Relaxed surfaces of InSnS2 (R-3m)

Miller indices refer to the conventional cell with roughly a = 4.0 Å, c = 19.4 Å. A slab's termination, or an adsorbate's site, needn't be the most stable one. Unless it was free, the lattice is the bulk crystal's, which may come from another functional.

A (01-12) slab (10 In, 20 S and 10 Sn atoms), relaxed in r2SCAN+rVV10 with the first 20 atoms held:
40
Lattice="4.0015 0 0 0 14.0566 0 0 0 30.7274" pbc="T T F"
Sn 0 0.097 12.091
In 2.001 3.611 12.091
Sn 0 7.125 12.091
In 2.001 10.639 12.091
S 2.001 1.317 13.739
S 0 4.765 13.716
S 2.001 8.346 13.739
S 0 11.794 13.716
In 0 2.472 15.364
Sn 2.001 5.986 15.364
In 0 9.5 15.364
Sn 2.001 13.014 15.364
S 0 0.178 17.012
S 2.001 3.626 16.989
S 0 7.207 17.012
S 2.001 10.654 16.989
In 2.001 1.333 18.637
Sn 0 4.847 18.637
In 2.001 8.361 18.637
Sn 0 11.875 18.637
S 0 0.017 7.271
S 2.001 10.831 7.345
Sn 2.001 1.159 8.486
Sn 2.001 8.566 8.484
In 0 11.885 8.568
In 0 4.604 8.816
S 0 9.428 10.02
S 2.001 13.157 10.198
S 2.001 5.723 10.618
S 0 2.566 10.812
S 0 9.406 19.915
S 2.001 6.249 20.11
S 2.001 12.871 20.529
S 0 2.544 20.707
In 0 7.368 21.911
In 0 0.087 22.159
Sn 2.001 3.406 22.244
Sn 2.001 10.813 22.241
S 2.001 1.141 23.383
S 0 11.955 23.456

A (01-12) slab (5 In, 10 S and 5 Sn atoms), relaxed in r2SCAN+rVV10 with the first 8 atoms held:
20
Lattice="4.0015 0 0 0 7.0283 0 0 0 29.0795" pbc="T T F"
S 0 2.457 12.091
S 2.001 5.904 12.068
Sn 0 0.097 13.716
In 2.001 3.611 13.716
S 0 4.765 15.341
S 2.001 1.317 15.364
In 0 2.472 16.989
Sn 2.001 5.986 16.989
In 2.001 5.952 6.861
Sn 0 2.277 6.954
S 2.001 3.419 8.287
S 0 0.187 8.505
In 0 4.724 10.341
Sn 2.001 1.21 10.474
S 2.001 3.442 18.319
S 0 0.356 18.473
Sn 0 4.909 20.311
In 2.001 1.365 20.384
S 0 2.507 21.498
S 2.001 6.11 21.55

A (10-11) slab (10 In, 20 S and 10 Sn atoms), relaxed in r2SCAN+rVV10 with the first 22 atoms held:
40
Lattice="7.0283 0 0 2.2783 7.672 0 0 0 31.4106" pbc="T T F"
S 3.433 3.155 11.444
S 4.572 6.991 11.444
Sn 4.653 0.705 12.291
Sn 5.792 4.541 12.291
S 7.013 2.092 13.139
S 8.152 5.928 13.139
In 2.278 3.498 13.998
In 3.417 7.334 13.998
S 3.433 1.068 14.858
S 4.572 4.904 14.858
Sn 5.792 2.454 15.705
Sn 6.932 6.29 15.705
S 7.013 0.005 16.553
S 8.152 3.84 16.553
In 2.278 1.411 17.412
In 3.417 5.247 17.412
S 4.572 2.817 18.272
S 5.711 6.653 18.272
Sn 5.792 0.367 19.119
Sn 6.932 4.203 19.119
S 1.124 1.753 19.967
S 2.263 5.589 19.967
In 6.764 0.108 7.305
S 2.158 1.399 8.383
S 3.323 5.325 8.38
Sn 4.335 2.903 8.843
Sn 5.514 6.703 8.882
S 6.043 0.309 9.979
S 7.119 4.131 9.982
In 1.066 1.813 10.682
In 2.165 5.575 10.678
In 3.49 3.095 20.728
In 4.67 7.005 20.732
S 4.466 0.777 21.429
S 5.542 4.599 21.432
Sn 8.349 5.877 22.528
Sn 7.25 2.005 22.568
S 2.399 3.509 23.027
S 3.512 7.256 23.03
In 4.821 4.8 24.105

A (01-15) slab (12 In, 24 S and 12 Sn atoms), relaxed in r2SCAN+rVV10 with the first 22 atoms held:
48
Lattice="8.0031 0 0 2.0008 8.7988 0 0 0 30.0258" pbc="T T F"
S 2.001 6.991 11.722
S 6.002 6.991 11.722
In 2.001 4.249 12.399
In 6.002 4.249 12.399
S 2.001 1.507 13.075
S 6.002 1.507 13.075
Sn 4.002 7.511 13.706
Sn 8.003 7.511 13.706
S 4.002 4.716 14.336
S 8.003 4.716 14.336
In 4.002 1.974 15.013
In 8.003 1.974 15.013
S 2.001 8.031 15.69
S 6.002 8.031 15.69
Sn 2.001 5.236 16.32
Sn 6.002 5.236 16.32
S 2.001 2.442 16.951
S 6.002 2.442 16.951
In 4.002 8.498 17.627
In 8.003 8.498 17.627
S 4.002 5.757 18.304
S 8.003 5.757 18.304
In 7.989 0.212 7.17
S 5.999 6.25 8.112
S 2.001 6.26 8.116
Sn 1.995 3.661 8.257
Sn 6.007 3.71 8.254
S 6.052 0.343 9.276
S 1.946 0.362 9.266
In 4.026 6.618 9.737
In 7.975 6.608 9.737
S 3.985 3.897 9.998
S 8.019 3.91 10.006
Sn 4.002 0.936 10.981
Sn 8 0.892 11.028
Sn 8.003 3.013 19.044
Sn 4.005 3.057 18.998
S 3.986 0.039 20.02
S 0.016 0.052 20.028
In 1.976 6.129 20.289
In 6.031 6.14 20.289
S 2.055 3.587 20.759
S 5.953 3.605 20.75
Sn 5.997 0.239 21.772
Sn 2.006 0.287 21.768
S 4.002 6.488 21.91
S 8.006 6.498 21.913
In 4.015 3.737 22.856

A (11-20) slab (7 In, 14 S and 7 Sn atoms), relaxed in r2SCAN+rVV10:
28
Lattice="6.9309 0 0 2.3103 6.6377 0 0 0 26.3446" pbc="T T F"
In 0 0 6.809
Sn 4.621 3.319 7.171
S 2.355 1.676 7.5
S 6.886 4.961 7.5
S 5.647 1.64 8.979
S 3.595 4.998 8.979
In 3.465 0 9.096
Sn 1.155 3.319 9.112
In 0 0 11.122
Sn 4.621 3.319 11.169
S 2.449 1.465 11.299
S 6.792 5.173 11.299
In 3.465 0 13.172
S 5.766 1.66 13.172
Sn 1.155 3.319 13.172
S 3.475 4.978 13.172
S 2.449 1.465 15.046
S 6.792 5.173 15.046
In 0 0 15.222
Sn 4.621 3.319 15.175
In 3.465 0 17.248
Sn 1.155 3.319 17.233
S 5.647 1.64 17.365
S 3.595 4.998 17.365
S 2.355 1.676 18.844
S 6.886 4.961 18.844
Sn 4.621 3.319 19.173
In 0 0 19.536
